Computed properties of AgSbH5F (I4mm)

This crystal was modelled from CuSbF6 (Fm-3m; itself a constructed crystal) by replacing Cu by Ag, then replacing 83.3% of the F by H in an ordered pattern.

How was it computed?
r2SCAN: meta-GGA DFT (VASP), gave the structure
SevenNet-0: machine-learned potential, relaxed for itself

Computing times, on virtual CPUs of a shared Intel Xeon server
Method | k-points | One run
r2SCAN (VASP) | 8×8×8 | not given
r2SCAN (GPAW) | 8×8×8 | 2.9 min on 8 CPUs
HLE17 (VASP) | 8×8×8 | not given
HSE06 (VASP) | 8×8×8 | not given
HSEsol (VASP) | 5×5×5 | not given
SevenNet-0 | n/a | under 1 s on 1 CPU
One run is the wall time to compute the 8-atom cell from scratch, at fixed geometry with those k-points, plus any analysis of its bands, orbitals and charges, which differs between methods. HSE06 (VASP) takes its exact exchange from every second k-point along each axis.

The density of states is a broadened average over interpolated bands, and can be 20% or more from the value at the Fermi level itself.

What does the calculation predict?
Property | Method and value
Formation energy (eV/atom) | r2SCAN gives −0.028, SevenNet-0 gives −0.066
Volume per atom (Å³) | r2SCAN gives 13.60, SevenNet-0 gives 12.90
Density of states within 0.4 eV of E_F (states/eV per atom) | r2SCAN gives 0.07

It has no band gap in r2SCAN. It has none in HSE06 either.

What is known of its stability?
At 0 K, SevenNet-0 finds it unstable, with imaginary vibration at the zone centre (down to 60i cm⁻¹).

Where are the atoms?
data_AgSbH5F
_symmetry_space_group_name_H-M 'I4mm'
_symmetry_Int_Tables_number 107
_cell_length_a 5.179
_cell_length_b 5.179
_cell_length_c 8.112
_cell_angle_alpha 90
_cell_angle_beta 90
_cell_angle_gamma 90
loop_
_atom_site_label
_atom_site_fract_x
_atom_site_fract_y
_atom_site_fract_z
H1 0.2477 0.2477 0.4968
F1 0 0 0.2686
H2 0 0 0.7476
Ag1 0 0 0.977
Sb1 0 0 0.5196